Relaxed structures from a DFT study of these cases:
- a full inhibitor layer of benzotriazole (bound by benzotriazole + OH* → C6H4N3* + H2O) on amorphous Al2O3 with 7.2 OH per nm²
- an inhibitor layer of benzotriazole (bound by benzotriazole + OH* → C6H4N3* + H2O) on amorphous Al2O3 with 7.2 OH per nm²

They can include metastable forms and reference structures, such as a clean host or a free molecule. Learned potentials proposed many of the starting structures, and made any amorphous part.

A slab (Al36C18H23N9O58), relaxed in r2SCAN+rVV10 with the first 52 atoms held:
144
Lattice="10.3634 0 0 -0.0736 10.699 0 0 0 30" pbc="T T F"
H 0.559 4.656 6
H 9.607 0.713 6.199
H 5.632 10.403 6.731
O 0.467 5.129 6.829
O 9.748 10.666 6.761
H 9.216 6.821 7.071
O 5.081 10.394 7.52
H 5.85 3.325 7.611
H 1.074 0.032 7.696
O 8.667 6.339 7.703
O 9.895 2.857 7.856
O 7.309 9.059 7.923
O 7.394 1.112 8.008
O 5.21 2.731 8.013
O 2.407 3.369 8.13
Al 9.449 4.684 8.081
Al 1.776 5.05 8.104
O 2.843 6.349 8.106
Al 8.641 10.293 8.097
O 1.708 0.529 8.281
Al 1.059 2.227 8.485
Al 5.694 1.061 8.626
O 7.882 4.029 8.639
O 9.609 8.793 8.656
Al 8.473 2.212 8.85
Al 5.698 9.097 8.78
Al 8.071 7.672 8.858
O 3.776 9.044 9.201
Al 3.864 3.176 9.336
O 0.419 4.942 9.326
O 9.387 0.712 9.424
Al 3.141 7.388 9.432
O 4.031 1.361 9.509
O 6.329 7.542 9.528
Al 2.936 10.63 9.5
O 5.972 10.427 9.972
Al 6.879 4.149 10.114
O 0.801 2.328 10.245
O 5.134 4.168 10.174
Al 10.305 8.272 10.16
O 1.593 7.613 10.329
O 9.011 7.104 10.36
O 7.605 2.534 10.503
O 2.728 4.054 10.619
Al 0.226 0.58 10.739
O 4.096 6.629 10.674
Al 0.954 4.024 10.781
O 1.936 10.629 10.955
O 7.274 5.504 11.122
Al 5.875 6.843 11.183
O 9.971 9.604 11.252
Al 4.009 4.947 11.604
Al 8.883 5.933 11.69
Al 5.901 10.141 11.662
O 10.085 4.594 11.947
Al 8.032 1.81 12.086
Al 1.991 7.285 12.099
O 9.759 1.321 12.193
O 6.368 8.429 12.158
O 7.01 0.481 12.534
O 2.482 5.648 12.575
O 5.233 5.966 12.616
O 4.405 10.519 12.592
O 0.286 7.488 12.708
Al 2.541 10.413 12.688
O 4.497 3.577 12.8
Al 10.089 9.182 12.908
O 2.73 8.554 13.097
O 7.606 3.095 13.183
O 2.327 1.445 13.328
O 8.662 6.003 13.491
O 0.876 10.275 13.55
Al 0.386 1.27 13.703
Al 3.53 2.552 13.841
Al 6.016 3.315 13.797
Al 9.785 4.423 13.801
Al 7.062 8.483 13.812
O 8.809 8.746 14.022
Al 5.26 0.141 14.198
O 0.192 2.921 14.28
Al 2.317 5.354 14.313
Al 5.157 6.13 14.323
O 5.086 1.87 14.505
Al 9.998 7.079 14.477
O 0.629 5.577 14.558
O 6.517 7.138 14.778
O 6.596 9.912 14.764
O 2.824 3.779 14.917
O 6.082 4.714 14.903
O 3.515 6.582 14.858
O 9.344 0.911 14.967
Al 2.836 8.325 14.963
Al 7.676 5.659 15.076
O 3.882 9.88 15.103
O 0.982 8.128 15.237
O 8.751 4.255 15.316
Al 8.14 10.406 15.567
Al 9.349 2.62 15.669
H 2.216 3.307 15.678
O 8.892 6.765 15.925
H 0.667 8.598 16.023
H 4.087 9.916 16.094
H 8.675 7.621 16.368
N 7.281 1.004 16.723
N 1.601 2.478 16.712
O 8.798 9.261 16.719
N 7.795 2.246 16.753
N 3.023 8.234 16.926
H 1.1 6.033 16.976
N 0.299 2.407 17.09
N 2.387 1.741 17.43
N 6.22 0.864 17.471
N 3.949 9.027 17.51
C 7.02 2.965 17.595
H 8.78 9.518 17.646
H 7.909 4.949 17.741
C 1.679 6.291 17.856
C 2.603 7.344 17.871
C 7.097 4.294 18.04
C 6.016 2.08 18.05
C 0.269 1.551 18.158
C 1.599 1.124 18.359
N 4.156 8.719 18.753
H 8.584 1.431 18.91
C 6.112 4.701 18.913
C 9.604 1.086 18.992
C 5.039 2.51 18.958
C 1.501 5.6 19.039
C 3.328 7.666 19.038
H 0.794 4.779 19.067
H 4.273 1.836 19.309
H 6.112 5.723 19.276
C 1.939 0.204 19.358
C 5.098 3.823 19.363
H 2.886 10.568 19.485
C 9.951 0.172 19.968
H 4.351 4.206 20.046
C 0.841 10.425 20.145
C 2.207 5.936 20.213
C 3.129 6.964 20.232
H 9.104 10.493 20.627
H 1.056 9.699 20.92
H 2.019 5.366 21.116
H 3.677 7.225 21.129
